Relaxed structures from a DFT study of Ru(EtCp)2 adsorbed on bare RuO2(110)

They can include metastable forms and reference structures, such as a clean host or a free molecule. Learned potentials proposed many of the starting structures, and made any amorphous part.

A slab (C14H18O72Ru37, net moment 10.2 μB), relaxed in r2SCAN+rVV10 with the first 36 atoms held:
141
Lattice="11.253 0 0 -4.1649 10.4539 0 0 0 33" pbc="T T F"
O 0 0 5
O 8.683 1.742 5
O 6.114 3.484 5
O 3.544 5.227 5
O 0.975 6.969 5
O -1.594 8.711 5
O 2.367 0.725 6.229
Ru 4.341 0.871 6.229
Ru 9.967 0.871 6.229
O 6.316 1.017 6.229
O -0.202 2.467 6.229
Ru 1.772 2.613 6.229
Ru 7.398 2.613 6.229
O 3.747 2.759 6.229
O 8.481 4.21 6.229
Ru -0.797 4.356 6.229
Ru 4.829 4.356 6.229
O 1.177 4.501 6.229
O 5.911 5.952 6.229
Ru 2.26 6.098 6.229
Ru 7.886 6.098 6.229
O -1.392 6.244 6.229
O 3.342 7.694 6.229
Ru -0.31 7.84 6.229
Ru 5.316 7.84 6.229
O 7.29 7.986 6.229
O 0.773 9.436 6.229
Ru -2.879 9.582 6.229
Ru 2.747 9.582 6.229
O 4.721 9.728 6.229
O 0 0 7.457
O 8.683 1.742 7.457
O 6.114 3.484 7.457
O 3.544 5.227 7.457
O 0.975 6.969 7.457
O -1.594 8.711 7.457
O 4.34 0.869 8.101
O 1.77 2.611 8.1
O -0.798 4.353 8.099
O 7.883 6.098 8.102
O 5.314 7.839 8.109
O 2.75 9.577 8.106
Ru 3.055 1.741 9.321
Ru 0.486 3.482 9.326
Ru 9.17 5.225 9.32
Ru 6.593 6.972 9.335
Ru 4.035 8.707 9.345
Ru 1.465 10.448 9.324
O 1.975 0.143 9.379
O 6.708 1.594 9.373
Ru 8.681 1.741 9.415
O -0.597 1.886 9.383
O 4.139 3.336 9.375
Ru 6.113 3.481 9.415
O 8.087 3.629 9.376
O 1.569 5.078 9.378
Ru 3.543 5.223 9.415
O 5.517 5.37 9.382
O -1.001 6.82 9.374
Ru 0.973 6.966 9.414
O 2.949 7.112 9.386
O 7.682 8.564 9.379
Ru -1.596 8.708 9.413
O 0.379 8.854 9.378
O 5.114 10.306 9.384
Ru -4.165 10.452 9.415
O 4.343 0.872 10.556
O 1.771 2.612 10.566
O -0.799 4.354 10.565
O 7.885 6.095 10.556
O 5.319 7.83 10.593
O 2.744 9.591 10.567
O 8.672 1.747 11.342
O 6.115 3.474 11.344
O 3.54 5.205 11.339
O 0.964 6.96 11.339
O -1.598 8.7 11.34
O -4.158 10.451 11.341
Ru 4.336 0.867 12.406
Ru 1.769 2.611 12.418
Ru -0.801 4.349 12.416
Ru 7.886 6.088 12.405
Ru 2.743 9.569 12.436
O 3.354 7.694 12.537
Ru 5.317 7.836 12.497
O 2.378 0.739 12.617
Ru 9.958 0.867 12.635
O 6.291 0.993 12.621
O -0.194 2.48 12.617
O 3.732 2.735 12.625
O 8.489 4.221 12.624
O 1.159 4.48 12.627
O 5.93 5.956 12.592
Ru 2.261 6.097 12.641
O -1.406 6.217 12.63
O 7.294 7.956 12.606
O 0.765 9.454 12.575
Ru -2.875 9.571 12.649
O 4.706 9.716 12.551
Ru 7.387 2.606 12.672
Ru 4.834 4.351 12.657
Ru -0.31 7.837 12.661
O 8.672 1.732 13.782
O 6.112 3.479 13.795
O 3.543 5.22 13.759
O 0.987 6.988 13.78
O -1.584 8.706 13.782
O 7.086 10.451 13.763
H 2.378 8.975 14.287
H 5.944 8.96 14.584
H 3.565 10.259 14.85
C 5.335 8.116 14.919
C 3.021 9.353 15.13
H 6.885 6.522 15.311
C 3.976 8.249 15.437
C 5.886 6.898 15.48
H 5.517 0.039 15.889
H 2.118 0.383 15.866
H -2.805 9.257 15.922
C 4.864 6.25 16.216
C 3.699 7.072 16.192
C 1.987 9.663 16.207
H -0.267 0.724 16.295
H 1.345 8.803 16.395
C -2.564 10.135 16.522
H 4.948 5.29 16.699
H 2.755 6.833 16.656
C 0.344 0.311 17.103
Ru 5.337 8.205 17.114
H 2.486 9.942 17.136
H -1.866 9.832 17.307
H 0.617 1.158 17.746
C 6.596 9.824 17.911
H 8.805 0.445 18.007
C 5.229 10.037 18.284
H 7.973 8.122 18.375
C 7 8.576 18.482
C 4.796 8.935 19.082
C 5.894 8.024 19.199
H 3.818 8.807 19.518
H 5.889 7.091 19.741

A slab (C14H18O72Ru37, net moment 10.2 μB), relaxed in r2SCAN+rVV10 with the first 36 atoms held:
141
Lattice="11.253 0 0 -4.1649 10.4539 0 0 0 33" pbc="T T F"
O 0 0 5
O 8.683 1.742 5
O 6.114 3.484 5
O 3.544 5.227 5
O 0.975 6.969 5
O -1.594 8.711 5
O 2.367 0.725 6.229
Ru 4.341 0.871 6.229
Ru 9.967 0.871 6.229
O 6.316 1.017 6.229
O -0.202 2.467 6.229
Ru 1.772 2.613 6.229
Ru 7.398 2.613 6.229
O 3.747 2.759 6.229
O 8.481 4.21 6.229
Ru -0.797 4.356 6.229
Ru 4.829 4.356 6.229
O 1.177 4.501 6.229
O 5.911 5.952 6.229
Ru 2.26 6.098 6.229
Ru 7.886 6.098 6.229
O -1.392 6.244 6.229
O 3.342 7.694 6.229
Ru -0.31 7.84 6.229
Ru 5.316 7.84 6.229
O 7.29 7.986 6.229
O 0.773 9.436 6.229
Ru -2.879 9.582 6.229
Ru 2.747 9.582 6.229
O 4.721 9.728 6.229
O 0 0 7.457
O 8.683 1.742 7.457
O 6.114 3.484 7.457
O 3.544 5.227 7.457
O 0.975 6.969 7.457
O -1.594 8.711 7.457
O 4.343 0.87 8.101
O 1.77 2.615 8.106
O -0.795 4.355 8.107
O 7.887 6.097 8.101
O 5.315 7.842 8.099
O 2.749 9.583 8.1
Ru 3.054 1.745 9.325
Ru 0.484 3.486 9.342
Ru -2.074 5.222 9.331
Ru 6.6 6.97 9.319
Ru 4.032 8.712 9.327
Ru 1.463 10.452 9.322
O 1.975 0.145 9.374
O 6.707 1.597 9.378
Ru 8.682 1.743 9.416
O -0.597 1.888 9.385
O 4.14 3.339 9.377
Ru 6.114 3.485 9.414
O 8.089 3.631 9.379
O 1.57 5.081 9.384
Ru 3.546 5.227 9.416
O 5.519 5.373 9.376
O -0.998 6.824 9.378
Ru 0.975 6.97 9.416
O 2.95 7.115 9.381
O 7.684 8.565 9.374
Ru -1.595 8.712 9.414
O 0.38 8.857 9.376
O 5.114 10.308 9.384
Ru -4.163 10.453 9.415
O 4.34 0.867 10.558
O 1.777 2.603 10.567
O -0.799 4.367 10.584
O 7.886 6.099 10.551
O 5.316 7.84 10.567
O 2.746 9.581 10.568
O 8.669 1.741 11.342
O 6.112 3.488 11.343
O 3.554 5.228 11.343
O 0.977 6.983 11.341
O -1.596 8.715 11.343
O -4.157 10.441 11.341
Ru 4.346 0.867 12.408
Ru 1.772 2.618 12.436
Ru 7.879 6.103 12.399
Ru 5.314 7.841 12.418
Ru 2.746 9.578 12.419
O -0.193 2.473 12.534
Ru -0.801 4.354 12.488
O 1.163 4.492 12.538
O 2.39 0.74 12.619
Ru 9.973 0.872 12.626
O 6.304 0.996 12.625
O 3.75 2.734 12.585
O 8.471 4.238 12.596
O 5.92 5.972 12.63
Ru 2.252 6.089 12.646
O -1.418 6.235 12.583
O 3.354 7.709 12.631
O 7.278 7.969 12.623
O 0.784 9.452 12.629
O 4.708 9.713 12.621
Ru 7.389 2.622 12.659
Ru 4.827 4.35 12.666
Ru -0.318 7.835 12.66
Ru -2.87 9.581 12.669
O 0.011 0.001 13.772
O 8.688 1.76 13.769
O 6.106 3.481 13.795
O 3.528 5.198 13.781
O 0.964 6.958 13.766
O -1.597 8.706 13.796
H 2.112 3.178 14.334
H 9.828 3.379 14.461
H 0.855 1.912 14.771
C -0.78 4.178 14.857
C 1.427 2.772 15.131
H -2.256 5.841 15.267
C 0.508 3.893 15.481
C -1.313 5.367 15.494
H 9.708 0.669 15.775
H 2.977 1.474 15.884
C 2.39 2.328 16.226
C 0.764 4.946 16.406
C -0.343 5.844 16.409
H 3.08 3.128 16.497
H 7.721 2.384 16.644
H -0.135 0.438 16.788
C 10.031 0.558 16.813
H 5.491 8.876 16.84
Ru -1.056 3.827 16.983
H 1.656 5.052 17.002
H -0.426 6.741 17.003
H 1.83 2.03 17.114
C 8.478 2.572 17.393
H 4.132 9.849 17.415
C 5.22 9.763 17.416
C 9.678 1.798 17.567
C 8.486 3.643 18.331
H 7.728 4.405 18.431
H 5.542 9.61 18.449
C -0.836 2.411 18.628
H 0.115 2.069 19.009
C 9.694 3.555 19.088
H -1.253 4.226 19.875

A slab (C14H18O72Ru37, net moment 10.2 μB), relaxed in r2SCAN+rVV10 with the first 36 atoms held:
141
Lattice="11.253 0 0 -4.1649 10.4539 0 0 0 33" pbc="T T F"
O 0 0 5
O 8.683 1.742 5
O 6.114 3.484 5
O 3.544 5.227 5
O 0.975 6.969 5
O -1.594 8.711 5
O 2.367 0.725 6.229
Ru 4.341 0.871 6.229
Ru 9.967 0.871 6.229
O 6.316 1.017 6.229
O -0.202 2.467 6.229
Ru 1.772 2.613 6.229
Ru 7.398 2.613 6.229
O 3.747 2.759 6.229
O 8.481 4.21 6.229
Ru -0.797 4.356 6.229
Ru 4.829 4.356 6.229
O 1.177 4.501 6.229
O 5.911 5.952 6.229
Ru 2.26 6.098 6.229
Ru 7.886 6.098 6.229
O -1.392 6.244 6.229
O 3.342 7.694 6.229
Ru -0.31 7.84 6.229
Ru 5.316 7.84 6.229
O 7.29 7.986 6.229
O 0.773 9.436 6.229
Ru -2.879 9.582 6.229
Ru 2.747 9.582 6.229
O 4.721 9.728 6.229
O 0 0 7.457
O 8.683 1.742 7.457
O 6.114 3.484 7.457
O 3.544 5.227 7.457
O 0.975 6.969 7.457
O -1.594 8.711 7.457
O 4.34 0.868 8.102
O 1.77 2.611 8.1
O -0.801 4.354 8.103
O 7.886 6.095 8.104
O 5.315 7.837 8.107
O 2.747 9.579 8.105
Ru 3.055 1.741 9.323
Ru 0.485 3.483 9.326
Ru 9.169 5.227 9.332
Ru 6.603 6.965 9.331
Ru 4.031 8.711 9.335
Ru 1.463 10.45 9.328
O 1.974 0.143 9.379
O 6.708 1.594 9.375
Ru 8.682 1.741 9.414
O -0.596 1.886 9.382
O 4.138 3.336 9.374
Ru 6.113 3.481 9.413
O 8.087 3.629 9.382
O 1.568 5.078 9.374
Ru 3.542 5.224 9.413
O 5.518 5.369 9.382
O -1.001 6.821 9.377
Ru 0.973 6.966 9.413
O 2.948 7.113 9.384
O 7.683 8.563 9.375
Ru -1.597 8.709 9.415
O 0.378 8.854 9.382
O 5.113 10.307 9.379
Ru 7.088 10.451 9.414
O 4.342 0.871 10.561
O 1.771 2.613 10.566
O -0.797 4.355 10.569
O 7.89 6.101 10.58
O 5.328 7.837 10.564
O 2.74 9.59 10.574
O 8.68 1.741 11.34
O 6.107 3.471 11.339
O 3.531 5.206 11.337
O 0.963 6.953 11.339
O -1.603 8.704 11.342
O 7.09 10.447 11.341
Ru 4.336 0.864 12.413
Ru 1.765 2.609 12.416
Ru -0.801 4.35 12.421
Ru 7.883 6.083 12.442
Ru 5.309 7.836 12.425
Ru 2.748 9.572 12.44
O 3.352 7.694 12.533
O 4.711 9.712 12.546
O 2.372 0.74 12.608
Ru 9.962 0.863 12.648
O 6.295 0.992 12.618
O -0.195 2.48 12.621
O 3.727 2.732 12.621
O 8.493 4.213 12.602
Ru 4.822 4.347 12.647
O 1.159 4.479 12.633
O 5.909 5.96 12.573
Ru 2.259 6.093 12.649
O -1.404 6.219 12.624
Ru -0.308 7.838 12.649
O 7.278 7.957 12.628
O 0.776 9.451 12.588
Ru 7.393 2.603 12.655
Ru -2.887 9.575 12.658
O 8.676 1.726 13.775
O 6.104 3.475 13.766
O 3.548 5.231 13.775
O 0.994 6.988 13.772
O -1.577 8.738 13.771
O 7.076 10.443 13.779
H 5.181 8.379 14.519
H 2.562 8.968 14.491
H 6.815 5.729 14.626
H 3.731 10.272 15.025
H -2.252 7.337 15.096
H 4.025 7.212 15.224
C 3.336 9.275 15.228
C 4.437 8.217 15.332
C 7.439 5.766 15.513
C 8.567 6.61 15.769
H 6.775 9.852 16.106
H 5.252 4.229 16.188
H 2.764 9.321 16.158
H 6.479 3.008 16.384
C 5.219 8.325 16.601
C 7.167 4.981 16.684
C 6.1 3.942 16.816
C 6.331 9.197 16.843
C -2.257 6.352 17.106
Ru 6.949 7.122 17.118
H -1.43 6.834 17.604
C 8.136 5.36 17.667
C 4.946 7.617 17.817
H 4.159 6.89 17.953
C 5.645 3.701 18.249
C 6.747 9.016 18.196
H 4.831 2.976 18.279
H 5.296 4.63 18.706
H 8.201 4.967 18.67
H -3.686 9.523 18.679
C 5.893 8.041 18.799
H 6.456 3.31 18.867
H 5.952 7.689 19.817

A slab (C14H18O72Ru37, net moment 3.4 μB), relaxed in rev-vdW-DF2 with the first 36 atoms held:
141
Lattice="11.316 0 0 -4.1882 10.5124 0 0 0 33.1848" pbc="T T F"
O 0 0 5.028
O 8.732 1.752 5.028
O 6.148 3.503 5.028
O 3.564 5.256 5.028
O 0.981 7.008 5.028
O -1.603 8.76 5.028
O 2.38 0.729 6.264
Ru 4.365 0.876 6.264
Ru 10.023 0.876 6.264
O 6.351 1.023 6.264
O -0.203 2.481 6.264
Ru 1.782 2.628 6.264
Ru 7.439 2.628 6.264
O 3.768 2.775 6.264
O 8.528 4.234 6.264
Ru -0.802 4.38 6.264
Ru 4.856 4.38 6.264
O 1.184 4.526 6.264
O 5.944 5.985 6.264
Ru 2.273 6.132 6.264
Ru 7.93 6.132 6.264
O -1.4 6.279 6.264
O 3.361 7.737 6.264
Ru -0.312 7.884 6.264
Ru 5.346 7.884 6.264
O 7.331 8.031 6.264
O 0.777 9.489 6.264
Ru -2.895 9.636 6.264
Ru 2.762 9.636 6.264
O 4.747 9.783 6.264
O 0 0 7.499
O 8.732 1.752 7.499
O 6.148 3.503 7.499
O 3.564 5.256 7.499
O 0.981 7.008 7.499
O -1.603 8.76 7.499
O 4.365 0.875 8.157
O 1.779 2.626 8.156
O -0.802 4.378 8.156
O 7.927 6.133 8.159
O 5.345 7.885 8.164
O 2.766 9.632 8.161
O 1.982 0.137 9.43
O 6.751 1.611 9.424
Ru 3.072 1.752 9.37
O -0.606 1.89 9.434
O 4.166 3.364 9.426
Ru 0.489 3.502 9.374
O 8.128 3.643 9.428
O 1.584 5.115 9.429
Ru -2.094 5.255 9.369
O 5.543 5.395 9.431
O -1.001 6.867 9.426
Ru 6.631 7.012 9.381
O 2.961 7.145 9.434
O 7.731 8.619 9.43
Ru 4.059 8.758 9.387
O 0.376 8.898 9.428
O 5.148 10.373 9.433
Ru 1.472 10.508 9.37
Ru 8.729 1.752 9.461
Ru 6.147 3.502 9.452
Ru 3.564 5.254 9.46
Ru 0.98 7.006 9.452
Ru -1.604 8.758 9.46
Ru -4.187 10.511 9.453
O 4.366 0.877 10.591
O 1.782 2.629 10.601
O -0.804 4.377 10.6
O 7.931 6.132 10.592
O 5.345 7.873 10.624
O 2.761 9.646 10.601
O 8.72 1.757 11.395
O 6.144 3.5 11.386
O 3.564 5.242 11.391
O 0.979 6.999 11.384
O -1.605 8.752 11.392
O -4.184 10.509 11.385
Ru 4.362 0.871 12.466
Ru 1.78 2.628 12.478
Ru -0.805 4.374 12.475
Ru 7.932 6.127 12.468
Ru 2.764 9.626 12.495
O 2.392 0.75 12.62
O 6.325 0.998 12.633
O -0.189 2.495 12.621
O 3.753 2.743 12.636
O 8.538 4.253 12.633
O 1.161 4.505 12.636
O 5.97 5.998 12.618
O -1.413 6.251 12.633
O 3.374 7.746 12.58
Ru 5.346 7.881 12.551
O 7.325 8.001 12.619
O 0.778 9.509 12.599
O 4.738 9.767 12.579
Ru 10.027 0.866 12.674
Ru 7.423 2.628 12.709
Ru 4.872 4.371 12.696
Ru 2.262 6.143 12.686
Ru -0.298 7.875 12.697
Ru -2.903 9.634 12.686
O 3.558 5.245 13.748
O 8.726 1.743 13.78
O 6.144 3.499 13.847
O 0.996 7.027 13.847
O -1.598 8.756 13.771
O 7.125 10.508 13.83
H 2.428 9.085 14.346
H 6.009 9.04 14.653
H 3.641 10.358 14.933
C 5.387 8.187 14.971
C 3.083 9.449 15.206
H 6.928 6.559 15.33
C 5.927 6.947 15.51
C 4.026 8.326 15.498
H 5.595 0.089 15.959
H -2.699 9.278 16.022
H 2.261 0.354 16.069
C 4.892 6.291 16.234
C 3.734 7.131 16.229
C 2.044 9.765 16.283
H -0.159 0.673 16.407
H 1.393 8.901 16.478
H 4.966 5.311 16.696
H 2.779 6.89 16.689
C -2.479 10.134 16.675
C 0.431 0.242 17.233
Ru 5.392 8.225 17.176
H 2.544 10.052 17.218
H -1.809 9.791 17.479
H 0.689 1.085 17.901
C 6.692 9.805 18.009
H 8.939 0.418 18.121
C 5.324 10.043 18.383
H 8.037 8.056 18.45
C 7.066 8.533 18.56
C 4.861 8.933 19.161
C 5.941 7.992 19.265
H 3.872 8.821 19.599
H 5.914 7.043 19.796

A slab (C14H18O72Ru37, net moment 7.9 μB), relaxed in vdW-DF2 with the first 36 atoms held:
141
Lattice="11.6063 0 0 -4.2956 10.7821 0 0 0 34.0362" pbc="T T F"
O 0 0 5.157
O 8.956 1.797 5.157
O 6.306 3.593 5.157
O 3.655 5.391 5.157
O 1.006 7.188 5.157
O -1.644 8.985 5.157
O 2.441 0.748 6.425
Ru 4.477 0.898 6.425
Ru 10.28 0.898 6.425
O 6.514 1.049 6.425
O -0.208 2.545 6.425
Ru 1.828 2.695 6.425
Ru 7.63 2.695 6.425
O 3.865 2.846 6.425
O 8.747 4.342 6.425
Ru -0.822 4.493 6.425
Ru 4.981 4.493 6.425
O 1.214 4.642 6.425
O 6.097 6.139 6.425
Ru 2.331 6.29 6.425
Ru 8.134 6.29 6.425
O -1.436 6.44 6.425
O 3.447 7.936 6.425
Ru -0.32 8.086 6.425
Ru 5.483 8.086 6.425
O 7.519 8.237 6.425
O 0.797 9.732 6.425
Ru -2.969 9.883 6.425
Ru 2.833 9.883 6.425
O 4.869 10.034 6.425
O 0 0 7.691
O 8.956 1.797 7.691
O 6.306 3.593 7.691
O 3.655 5.391 7.691
O 1.006 7.188 7.691
O -1.644 8.985 7.691
O 4.477 0.899 8.367
O 1.827 2.696 8.367
O -0.822 4.492 8.367
O 8.133 6.291 8.369
O 5.483 8.087 8.374
O 2.836 9.882 8.37
Ru 3.152 1.798 9.616
Ru 0.503 3.594 9.62
Ru -2.147 5.391 9.615
Ru 6.803 7.192 9.625
Ru 4.162 8.983 9.63
Ru 1.51 10.78 9.615
Ru 0.001 0 9.701
O 2.034 0.146 9.672
O 6.923 1.651 9.669
Ru 8.955 1.798 9.701
O -0.617 1.943 9.675
O 4.273 3.448 9.672
Ru 6.306 3.594 9.7
O 8.34 3.741 9.67
O 1.623 5.245 9.674
Ru 3.656 5.39 9.701
O 5.689 5.537 9.674
O -1.028 7.041 9.67
Ru 1.005 7.188 9.701
O 3.039 7.333 9.676
O 7.928 8.839 9.674
Ru -1.644 8.985 9.7
O 0.389 9.131 9.67
O 5.279 10.636 9.677
O 4.479 0.9 10.878
O 1.828 2.696 10.885
O -0.822 4.493 10.885
O 8.135 6.29 10.877
O 5.485 8.081 10.903
O 2.829 9.889 10.88
O 0.008 0.002 11.68
O 8.952 1.805 11.681
O 6.309 3.592 11.682
O 3.657 5.384 11.678
O 1.002 7.188 11.681
O -1.643 8.982 11.679
Ru 4.479 0.899 12.796
Ru 1.829 2.698 12.805
Ru -0.821 4.493 12.804
Ru 8.137 6.288 12.793
Ru 2.837 9.88 12.81
O 3.463 7.951 12.93
Ru 5.485 8.088 12.859
O 4.856 10.023 12.927
O 2.462 0.773 12.973
Ru 10.279 0.901 13.013
O 6.493 1.027 12.973
O -0.192 2.569 12.97
Ru 7.628 2.696 13.046
O 3.851 2.82 12.975
O 8.764 4.368 12.98
Ru 4.989 4.493 13.03
O 1.198 4.623 12.974
O 6.123 6.156 12.958
Ru 2.333 6.296 13.02
O -1.452 6.416 12.981
Ru -0.316 8.089 13.043
O 7.518 8.208 12.965
O 0.804 9.762 12.959
Ru -2.963 9.88 13.026
O 3.657 5.386 14.139
O 0.004 0.002 14.152
O 8.951 1.796 14.165
O 6.309 3.593 14.179
O 1.013 7.205 14.169
O -1.637 8.984 14.169
H 2.696 9.497 14.85
H 6.133 9.237 15.136
C 5.533 8.421 15.522
H 3.83 10.636 15.634
H 7.034 6.751 15.781
C 3.254 9.724 15.798
C 6.052 7.148 15.988
C 4.177 8.561 16.049
H -2.915 9.554 16.42
H 5.826 0.03 16.544
H 2.233 0.305 16.533
C 5.013 6.483 16.706
C 3.869 7.343 16.744
C 2.143 9.958 16.841
H 1.489 9.088 16.926
H -0.137 0.699 17.116
H 5.072 5.491 17.123
C -2.596 10.332 17.114
H 2.923 7.103 17.202
C 0.5 0.185 17.843
Ru 5.594 8.413 17.777
H -1.886 9.892 17.82
H 2.579 10.169 17.82
H 0.866 0.959 18.532
C 6.961 10.001 18.641
H 9.331 0.349 18.857
H 8.302 8.238 19.019
C 5.609 10.244 19.078
C 7.347 8.716 19.166
C 6.247 8.176 19.913
C 5.169 9.127 19.863
H 4.208 9.022 20.34
H 6.236 7.232 20.434

The free adsorbate (C14H18Ru), relaxed in rev-vdW-DF2:
33
C14H18Ru
Ru 0.035 -0.693 0.39
C 1.688 -0.339 1.776
C 1.293 0.913 1.187
C 2.158 1.866 0.416
C 3.249 1.198 -0.42
C -0.076 1.142 1.564
C -0.52 0.043 2.37
C 0.573 -0.874 2.501
H 2.667 -0.803 1.688
H 1.512 2.478 -0.235
H 2.627 2.57 1.128
H 3.954 0.638 0.213
H 3.829 1.946 -0.978
H 2.809 0.49 -1.137
H -0.663 2.016 1.29
H -1.507 -0.071 2.812
H 0.562 -1.808 3.057
C -1.578 -1.821 -0.558
C -1.307 -0.644 -1.339
C -2.276 0.439 -1.715
C -3.346 0.725 -0.662
C 0.055 -0.743 -1.79
C 0.617 -1.963 -1.289
C -0.395 -2.63 -0.526
H -2.521 -2.061 -0.073
H -1.707 1.358 -1.93
H -2.768 0.156 -2.665
H -2.882 1.008 0.293
H -3.977 -0.157 -0.48
H -4.005 1.542 -0.986
H 0.56 -0.014 -2.42
H 1.628 -2.323 -1.463
H -0.288 -3.585 -0.017

The free adsorbate (C14H18Ru), relaxed in vdW-DF2:
33
C14H18Ru
Ru 0.036 -0.71 0.399
C 1.723 -0.321 1.84
C 1.329 0.933 1.249
C 2.203 1.901 0.484
C 3.265 1.243 -0.421
C -0.04 1.167 1.633
C -0.484 0.07 2.445
C 0.609 -0.852 2.573
H 2.695 -0.782 1.757
H 1.561 2.55 -0.12
H 2.711 2.557 1.204
H 3.952 0.622 0.159
H 3.857 2.005 -0.932
H 2.792 0.609 -1.173
H -0.62 2.037 1.368
H -1.46 -0.037 2.892
H 0.599 -1.774 3.132
C -1.612 -1.871 -0.605
C -1.343 -0.69 -1.387
C -2.322 0.393 -1.779
C -3.363 0.751 -0.698
C 0.019 -0.793 -1.846
C 0.582 -2.017 -1.35
C -0.429 -2.684 -0.581
H -2.548 -2.111 -0.126
H -1.758 1.291 -2.052
H -2.851 0.075 -2.687
H -2.871 1.106 0.209
H -3.973 -0.115 -0.432
H -4.035 1.532 -1.058
H 0.518 -0.074 -2.479
H 1.581 -2.378 -1.535
H -0.324 -3.635 -0.084
